Crystal record: Sr2Ca2AsPBr2 (I4/mmm)

This crystal was modelled from SrCdAsI (Pmm2; itself a randomly generated crystal) by replacing I by Br, then replacing Cd by Ca, then replacing 50% of the As by P in an ordered pattern.

The geometry is from PBEsol (VASP, 450 eV cutoff) under symmetry constraints. Single-point runs followed with the hybrid HSE06 (VASP). Values from the machine-learned potential PET-OMAD-S+D3(BJ) follow a separate relaxation.

Computing times, on virtual CPUs of a shared server
Method | k-points | One run
PBEsol (VASP) | 5×5×5 | not given
r2SCAN (GPAW) | 5×5×5 | 8.8 min on 2 CPUs
HSE06 (VASP) | 3×3×3 | not given
PET-OMAD-S+D3(BJ) | n/a | under 1 s on 1 CPU
One run is the wall time to compute the 8-atom cell from scratch, at fixed geometry with those k-points, plus any analysis of its bands, orbitals and charges, which differs between methods.

The formation energy's elemental references include the Br2 molecule and orthorhombic P.

data_Sr2Ca2AsPBr2
_symmetry_space_group_name_H-M 'I4/mmm'
_symmetry_Int_Tables_number 139
_cell_length_a 6.086
_cell_length_b 6.086
_cell_length_c 12.032
_cell_angle_alpha 90
_cell_angle_beta 90
_cell_angle_gamma 90
loop_
_atom_site_label
_atom_site_fract_x
_atom_site_fract_y
_atom_site_fract_z
P1 0 0 0
As1 0 0 0.5
Sr1 0 0 0.2452
Ca1 0 0.5 0
Br1 0 0.5 0.25

At 0 K, PBEsol finds no imaginary vibration at the zone centre.

Property | Method and value
Band gap (eV) | PBEsol gives 0.00, HSE06 gives 0.43
Formation energy (eV/atom) | PBEsol gives −1.525, PET-OMAD-S+D3(BJ) gives −1.637
Volume per atom (Å³) | PBEsol gives 27.85, PET-OMAD-S+D3(BJ) gives 26.50
Bulk modulus (GPa) | PBEsol gives 42, PET-OMAD-S+D3(BJ) gives 48
Shear modulus (GPa) | PET-OMAD-S+D3(BJ) gives 28
Debye temperature from elasticity (K) | PET-OMAD-S+D3(BJ) gives 292

It has no band gap in PBEsol.